Relaxed surfaces of ZnGa3Al2As6 (P-4m2)

Miller indices refer to the conventional cell with roughly a = 4.0 Å, c = 17.0 Å. A slab's termination, or an adsorbate's site, needn't be the most stable one. Unless it was free, the lattice is the bulk crystal's, which may come from another functional.

A (100) slab (6 Al, 18 As, 9 Ga and 3 Zn atoms), relaxed in r2SCAN with the first 12 atoms held:
36
Lattice="3.9758 0 0 0 17.2572 0 0 0 23.8795" pbc="T T F"
Zn 0 0 10.946
As 1.988 1.466 10.946
Al 0 5.763 10.946
As 1.988 7.198 10.946
Al 0 11.494 10.946
As 1.988 12.916 10.946
Ga 1.988 2.883 12.934
As 0 4.341 12.934
Ga 1.988 8.629 12.934
As 0 10.059 12.934
Ga 1.988 14.375 12.934
As 0 15.791 12.934
As 1.988 7.361 6.73
As 1.988 13.071 6.7
As 1.988 1.446 6.879
Al 0 6.17 7.4
Al 0 11.889 7.38
Zn 0 0.299 7.49
Ga 1.988 2.817 8.877
As 0 4.307 8.94
Ga 1.988 8.588 8.877
As 0 10.04 8.948
Ga 1.988 14.295 8.85
As 0 15.723 9.077
As 1.988 1.413 14.889
As 1.988 7.163 14.921
As 1.988 12.862 14.886
Al 0 5.716 15.002
Al 0 11.432 15.005
Zn 0 17.2 15.014
Ga 1.988 3.273 16.4
Ga 1.988 9.02 16.467
Ga 1.988 14.699 16.466
As 0 4.453 17.119
As 0 10.204 17.15
As 0 15.882 17.09

A (116) slab (12 Al, 36 As, 18 Ga and 6 Zn atoms), relaxed in r2SCAN:
72
Lattice="5.6226 0 0 0 24.1316 0 0 0 24.0314" pbc="T T F"
As 1.274 0.32 6.737
As 1.301 4.293 6.715
As 1.315 8.309 6.691
As 1.29 16.479 6.739
As 1.288 20.465 6.755
As 1.79 12.359 7.147
Ga 2.466 2.302 7.426
Al 2.466 6.299 7.395
Ga 2.441 18.458 7.447
Ga 2.616 10.153 7.506
Zn 2.58 14.624 7.45
Al 2.447 22.461 7.452
Ga 0.081 0.316 8.902
Al 0.087 4.319 8.858
Ga 0.127 8.315 8.88
Ga 0.072 16.395 8.87
Al 0.068 20.439 8.889
As 4.284 2.321 9.023
As 4.298 6.322 8.958
Zn 0.203 12.335 8.972
As 4.278 18.424 9.032
As 4.277 22.448 9.029
As 4.386 10.341 9.119
As 4.357 14.308 9.081
As 1.451 4.336 10.929
As 1.466 8.35 10.94
As 1.445 0.34 10.975
Ga 2.883 6.354 10.999
As 1.45 16.412 10.963
Al 2.861 18.433 11.044
As 1.436 20.444 10.962
Al 2.879 2.343 11.053
Zn 2.905 10.346 11.082
As 1.516 12.381 11.078
Ga 2.898 14.4 11.058
Ga 2.857 22.455 11.058
Zn 0.094 8.441 12.949
Al 0.05 0.354 12.987
Ga 0.087 4.387 12.973
As 4.327 6.406 12.954
Ga 0.072 12.433 13.032
Al 0.068 16.444 12.978
Ga 0.046 20.463 12.974
As 4.261 2.375 13.068
As 4.277 10.437 13.091
As 4.263 14.45 13.102
As 4.256 18.447 13.057
As 4.247 22.475 13.069
As 1.575 8.446 14.912
As 1.467 0.363 14.999
As 1.546 4.479 14.95
As 1.473 16.466 15.008
As 1.465 20.471 15.002
Zn 3.014 6.452 15.059
As 1.486 12.465 15.073
Ga 2.892 18.471 15.129
Al 2.88 22.479 15.142
Ga 2.883 2.392 15.162
Ga 2.938 10.472 15.151
Al 2.898 14.468 15.174
Ga 5.428 8.634 16.525
Ga 5.252 0.329 16.584
Zn 5.391 4.163 16.581
Al 5.278 12.488 16.636
Ga 5.278 16.485 16.605
Al 5.258 20.457 16.58
As 4.601 6.428 16.885
As 4.101 2.308 17.292
As 4.126 10.478 17.34
As 4.112 14.494 17.316
As 4.086 18.467 17.295
As 4.099 22.453 17.276

A (201) slab (12 Al, 36 As, 18 Ga and 6 Zn atoms), relaxed in r2SCAN with the first 26 atoms held:
72
Lattice="3.9758 0 0 0 34.7426 0 0 0 25.6212" pbc="T T F"
As 0 15.46 10.752
Zn 0 34.288 10.92
As 1.988 1.002 11.087
Ga 1.988 19.78 11.25
As 0 21.229 11.416
Al 0 5.27 11.579
As 1.988 6.696 11.743
Ga 1.988 25.488 11.907
As 0 26.909 12.071
Al 0 10.963 12.235
As 1.988 12.376 12.398
Ga 1.988 31.196 12.565
As 0 32.604 12.727
Zn 0 16.689 12.895
As 1.988 18.145 13.062
Ga 1.988 2.181 13.224
As 0 3.63 13.391
Al 0 22.414 13.554
As 1.988 23.84 13.718
Ga 1.988 7.889 13.882
As 0 9.31 14.046
Al 0 28.107 14.21
As 1.988 29.52 14.373
Ga 1.988 13.598 14.539
As 0 15.005 14.702
Zn 0 33.833 14.869
As 1.988 1.724 6.928
As 0 21.932 7.247
Zn 0 0.441 7.42
As 1.988 7.342 7.572
Ga 1.988 20.681 7.815
As 0 27.534 7.882
Al 0 6.082 8.1
As 1.988 13.016 8.214
Ga 1.988 26.274 8.43
Al 0 11.769 8.741
As 0 33.103 8.682
As 1.988 18.631 9.041
Ga 1.988 31.855 9.063
Ga 1.988 2.6 9.185
As 0 4.068 9.438
Zn 0 17.367 9.379
Al 0 22.849 9.532
Ga 1.988 8.312 9.847
As 1.988 24.272 9.773
As 0 9.749 10.085
Al 0 28.484 10.157
Ga 1.988 14.022 10.487
As 1.988 29.9 10.451
As 1.988 0.51 15.021
Ga 1.988 19.279 15.218
As 0 20.733 15.414
Al 0 4.763 15.604
As 1.988 6.206 15.687
Ga 1.988 24.985 15.932
As 0 26.43 16.019
Al 0 10.448 16.263
As 1.988 11.887 16.325
As 0 31.99 16.39
Ga 1.988 30.611 16.629
Ga 1.988 2.191 16.725
As 1.988 17.354 16.7
Zn 0 16.012 17.069
Al 0 22.429 17.139
Ga 1.988 7.874 17.436
As 0 3.283 17.577
Al 0 28.073 17.799
As 1.988 23.534 17.935
As 0 8.971 18.247
Ga 1.988 13.477 18.159
As 1.988 29.158 18.622
As 0 14.531 19.005

A (100) slab (12 Al, 36 As, 18 Ga and 6 Zn atoms), relaxed in r2SCAN with the first 36 atoms held:
72
Lattice="3.9758 0 0 0 34.5144 0 0 0 25.8674" pbc="T T F"
Ga 1.988 2.883 10.946
As 0 4.341 10.946
Ga 1.988 8.629 10.946
As 0 10.059 10.946
Ga 1.988 14.375 10.946
As 0 15.791 10.946
Ga 1.988 20.14 10.946
As 0 21.598 10.946
Ga 1.988 25.886 10.946
As 0 27.316 10.946
Ga 1.988 31.632 10.946
As 0 33.048 10.946
Zn 0 0 12.934
As 1.988 1.466 12.934
Al 0 5.763 12.934
As 1.988 7.198 12.934
Al 0 11.494 12.934
As 1.988 12.916 12.934
Zn 0 17.257 12.934
As 1.988 18.723 12.934
Al 0 23.021 12.934
As 1.988 24.455 12.934
Al 0 28.751 12.934
As 1.988 30.173 12.934
Ga 1.988 2.883 14.922
As 0 4.341 14.922
Ga 1.988 8.629 14.922
As 0 10.059 14.922
Ga 1.988 14.375 14.922
As 0 15.791 14.922
Ga 1.988 20.14 14.922
As 0 21.598 14.922
Ga 1.988 25.886 14.922
As 0 27.316 14.922
Ga 1.988 31.632 14.922
As 0 33.048 14.922
As 0 4.556 6.722
As 0 10.21 6.728
As 0 15.848 6.651
Ga 1.988 3.383 7.427
Ga 1.988 9.031 7.407
Ga 1.988 14.695 7.354
Zn 0 17.103 8.744
As 1.988 24.674 8.767
As 1.988 30.38 8.769
As 1.988 1.488 8.885
Al 0 5.742 8.885
Al 0 11.449 8.872
As 1.988 7.178 8.962
As 1.988 12.883 8.972
As 1.988 18.402 9.25
Zn 0 0.27 9.361
Al 0 23.487 9.416
Al 0 29.193 9.397
Al 0 6.229 16.451
Al 0 11.936 16.471
Zn 0 17.528 16.506
As 1.988 1.145 16.618
As 1.988 24.435 16.906
As 1.988 30.14 16.895
As 1.988 18.745 16.982
Al 0 22.999 16.983
Al 0 28.706 16.995
As 1.988 7.416 17.101
As 1.988 13.123 17.099
Zn 0 34.36 17.123
Ga 1.988 20.641 18.441
Ga 1.988 26.288 18.46
Ga 1.988 31.952 18.513
As 0 21.813 19.146
As 0 27.467 19.14
As 0 33.106 19.217
